Relaxed structures: I41md TaP(001) on Pnma Sr2Sn(100)

10 cells of TaP(001) on 2 of Sr2Sn(100), with [130] along [001]; the film is strained by +2.0% and −3.9% in the plane and +1.2% along its normal. The learned potential PET-MAD placed the film on the substrate, for up to three pairs of terminations. DFT then relaxed up to 6 Å on each side of the interface, with the rest of the substrate held and the rest of the film rigid, and the same atoms of each slab alone.

The interface (50 P, 24 Sn, 48 Sr and 50 Ta atoms), relaxed in r2SCAN+rVV10:
172
Lattice="0 10.0776 0 -10.7009 0 0 0 0 51.2" pbc="T T F"
Sr -9.361 8.2 6.531
Sr -4.01 8.2 6.531
Sr -9.365 4.123 7.013
Sr -4.014 4.123 7.013
Sn -6.684 6.237 7.799
Sn -1.333 6.237 7.799
Sn -9.36 1.127 8.249
Sn -4.01 1.127 8.249
Sr -6.685 9.497 8.967
Sr -1.334 9.497 8.967
Sr -6.683 3.242 9.94
Sr -1.332 3.242 9.94
Sr -9.356 6.861 10.394
Sr -4.005 6.861 10.394
Sr -9.363 0.743 11.558
Sr -4.013 0.743 11.558
Sn -6.688 9 12.336
Sn -1.338 9 12.336
Sn -9.363 3.962 12.356
Sn -4.013 3.962 12.356
Sr -6.688 5.782 13.134
Sr -1.338 5.782 13.134
Sr -6.688 1.824 14.264
Sr -1.338 1.824 14.264
Sr -9.363 8.253 14.622
Sr -4.013 8.253 14.622
Sr -9.363 4.296 15.752
Sr -4.013 4.296 15.752
Sn -9.363 1.077 16.55
Sn -4.013 1.077 16.55
Sn -6.688 6.116 16.53
Sn -1.338 6.116 16.53
Sr -6.688 9.335 17.328
Sr -1.338 9.335 17.328
Sr -6.688 3.214 18.458
Sr -1.338 3.214 18.458
Sr -9.363 6.863 18.816
Sr -4.013 6.863 18.816
Sr -9.363 0.743 19.946
Sr -4.013 0.743 19.946
Sn -9.363 3.962 20.744
Sn -4.013 3.962 20.744
Sn -6.688 9 20.724
Sn -1.338 9 20.724
Sr -6.688 5.782 21.522
Sr -1.338 5.782 21.522
Sr -6.688 1.824 22.652
Sr -1.338 1.824 22.652
Sr -9.363 8.253 23.01
Sr -4.013 8.253 23.01
Sr -9.363 4.296 24.14
Sr -4.013 4.296 24.14
Sn -9.363 1.077 24.938
Sn -4.013 1.077 24.938
Sn -6.688 6.116 24.918
Sn -1.338 6.116 24.918
Sr -1.322 9.328 25.698
Sr -6.795 9.427 26.124
Sr -6.567 3.059 26.475
Sr -1.366 2.887 26.705
Sr -3.952 6.861 26.926
Sr -9.352 6.479 27.004
Sr -4.084 0.905 29.258
Sr -10.575 9.307 29.634
Sr -8.761 3.136 29.655
Sr -1.822 5.286 29.664
Sr -6.409 7.254 29.82
Sr -5.188 4.107 29.977
Sn -7.295 0.267 30.288
Sn -1.14 2.185 30.342
Sn -3.149 8.146 30.334
Sn -9.513 6.254 30.406
Ta -2.07 0.156 32.339
Ta -9.567 1.152 32.336
Ta -5.256 9.245 32.322
Ta -6.382 2.18 32.363
Ta -3.09 3.192 32.365
Ta -10.624 4.193 32.37
Ta -7.464 5.18 32.368
Ta -4.141 6.213 32.363
Ta -0.99 7.235 32.36
Ta -8.506 8.242 32.374
P -4.207 1.179 33.202
P -8.522 3.164 33.219
P -5.273 4.199 33.16
P -2.027 5.209 33.225
P -6.337 7.216 33.175
P -10.638 9.241 33.233
P -7.406 0.163 33.279
P -0.99 2.161 33.298
P -9.562 6.218 33.314
P -3.137 8.235 33.295
Ta -4.74 2.681 35.145
Ta -5.809 5.71 35.137
Ta -0.456 0.654 35.19
Ta -7.952 1.683 35.176
Ta -1.529 3.701 35.182
Ta -9.013 4.679 35.185
Ta -2.589 6.703 35.18
Ta -10.097 7.739 35.189
Ta -6.87 8.711 35.159
Ta -3.678 9.755 35.175
P -5.813 0.671 36.138
P -2.602 1.685 36.144
P -6.868 3.695 36.133
P -3.677 4.695 36.133
P -7.944 6.705 36.14
P -4.736 7.715 36.135
P -9.009 9.738 36.147
P -10.091 2.676 36.15
P -0.452 5.707 36.15
P -1.538 8.729 36.151
Ta -7.413 0.162 38.017
Ta -4.203 1.17 38.017
Ta -0.993 2.178 38.017
Ta -8.483 3.185 38.017
Ta -5.273 4.193 38.017
Ta -2.063 5.201 38.017
Ta -9.553 6.209 38.017
Ta -6.343 7.216 38.017
Ta -3.133 8.224 38.017
Ta -10.623 9.232 38.017
P -2.062 0.163 38.989
P -9.553 1.17 38.989
P -6.343 2.178 38.989
P -3.132 3.186 38.989
P -10.623 4.194 38.989
P -7.413 5.201 38.989
P -4.203 6.209 38.989
P -0.992 7.217 38.989
P -8.483 8.225 38.989
P -5.273 9.232 38.989
Ta -5.803 0.665 40.892
Ta -2.593 1.673 40.892
Ta -10.084 2.681 40.892
Ta -6.873 3.688 40.892
Ta -3.663 4.696 40.892
Ta -0.453 5.704 40.892
Ta -7.944 6.712 40.892
Ta -4.733 7.72 40.892
Ta -1.523 8.727 40.892
Ta -9.014 9.735 40.892
P -0.452 0.666 41.867
P -7.943 1.673 41.867
P -4.733 2.681 41.867
P -1.522 3.689 41.867
P -9.013 4.697 41.867
P -5.803 5.704 41.867
P -2.593 6.712 41.867
P -10.083 7.72 41.867
P -6.873 8.728 41.867
P -3.663 9.735 41.867
Ta -2.054 0.157 43.788
Ta -9.544 1.164 43.788
Ta -6.334 2.172 43.788
Ta -3.124 3.18 43.788
Ta -10.614 4.188 43.788
Ta -7.404 5.195 43.788
Ta -4.194 6.203 43.788
Ta -0.984 7.211 43.788
Ta -8.474 8.219 43.788
Ta -5.264 9.226 43.788
P -7.408 0.159 44.743
P -4.198 1.166 44.743
P -0.988 2.174 44.743
P -8.478 3.182 44.743
P -5.268 4.19 44.743
P -2.058 5.197 44.743
P -9.548 6.205 44.743
P -6.338 7.213 44.743
P -3.128 8.221 44.743
P -10.618 9.229 44.743

The strained slab of I41md TaP(001) alone (50 P and 50 Ta atoms), relaxed in r2SCAN+rVV10:
100
Lattice="0 10.0776 0 -10.7009 0 0 0 0 25.6" pbc="T T F"
Ta -2.052 0.156 6.555
Ta -9.543 1.164 6.555
Ta -6.333 2.172 6.555
Ta -3.122 3.179 6.555
Ta -10.613 4.187 6.555
Ta -7.403 5.195 6.555
Ta -4.193 6.203 6.555
Ta -0.982 7.211 6.555
Ta -8.473 8.218 6.555
Ta -5.263 9.226 6.555
P -7.403 0.156 7.409
P -4.192 1.164 7.409
P -0.982 2.172 7.409
P -8.473 3.18 7.409
P -5.263 4.187 7.409
P -2.052 5.195 7.409
P -9.543 6.203 7.409
P -6.333 7.211 7.409
P -3.122 8.218 7.409
P -10.613 9.226 7.409
Ta -0.447 0.66 9.333
Ta -7.938 1.668 9.333
Ta -4.727 2.676 9.333
Ta -1.517 3.684 9.333
Ta -9.008 4.691 9.333
Ta -5.798 5.699 9.333
Ta -2.587 6.707 9.333
Ta -10.078 7.715 9.333
Ta -6.868 8.722 9.333
Ta -3.658 9.73 9.333
P -5.798 0.66 10.314
P -2.587 1.668 10.314
P -10.078 2.676 10.314
P -6.868 3.684 10.314
P -3.658 4.691 10.314
P -0.447 5.699 10.314
P -7.938 6.707 10.314
P -4.728 7.715 10.314
P -1.517 8.723 10.314
P -9.008 9.73 10.314
Ta -7.403 0.157 12.187
Ta -4.192 1.164 12.187
Ta -0.982 2.172 12.187
Ta -8.473 3.18 12.187
Ta -5.263 4.188 12.187
Ta -2.052 5.195 12.187
Ta -9.543 6.203 12.187
Ta -6.333 7.211 12.187
Ta -3.122 8.219 12.187
Ta -10.613 9.226 12.187
P -2.052 0.157 13.16
P -9.543 1.165 13.16
P -6.332 2.173 13.16
P -3.122 3.18 13.16
P -10.613 4.188 13.16
P -7.402 5.196 13.16
P -4.192 6.204 13.16
P -0.982 7.212 13.16
P -8.473 8.219 13.16
P -5.262 9.227 13.16
Ta -5.793 0.66 15.062
Ta -2.583 1.668 15.062
Ta -10.073 2.675 15.062
Ta -6.863 3.683 15.062
Ta -3.653 4.691 15.062
Ta -0.443 5.699 15.062
Ta -7.933 6.706 15.062
Ta -4.723 7.714 15.062
Ta -1.513 8.722 15.062
Ta -9.003 9.73 15.062
P -0.442 0.66 16.037
P -7.933 1.668 16.037
P -4.722 2.676 16.037
P -1.512 3.683 16.037
P -9.003 4.691 16.037
P -5.793 5.699 16.037
P -2.582 6.707 16.037
P -10.073 7.714 16.037
P -6.863 8.722 16.037
P -3.652 9.73 16.037
Ta -2.043 0.151 17.958
Ta -9.534 1.159 17.958
Ta -6.324 2.167 17.958
Ta -3.113 3.174 17.958
Ta -10.604 4.182 17.958
Ta -7.394 5.19 17.958
Ta -4.184 6.198 17.958
Ta -0.973 7.205 17.958
Ta -8.464 8.213 17.958
Ta -5.254 9.221 17.958
P -7.398 0.153 18.913
P -4.188 1.161 18.913
P -0.977 2.169 18.913
P -8.468 3.176 18.913
P -5.258 4.184 18.913
P -2.047 5.192 18.913
P -9.538 6.2 18.913
P -6.328 7.207 18.913
P -3.118 8.215 18.913
P -10.608 9.223 18.913
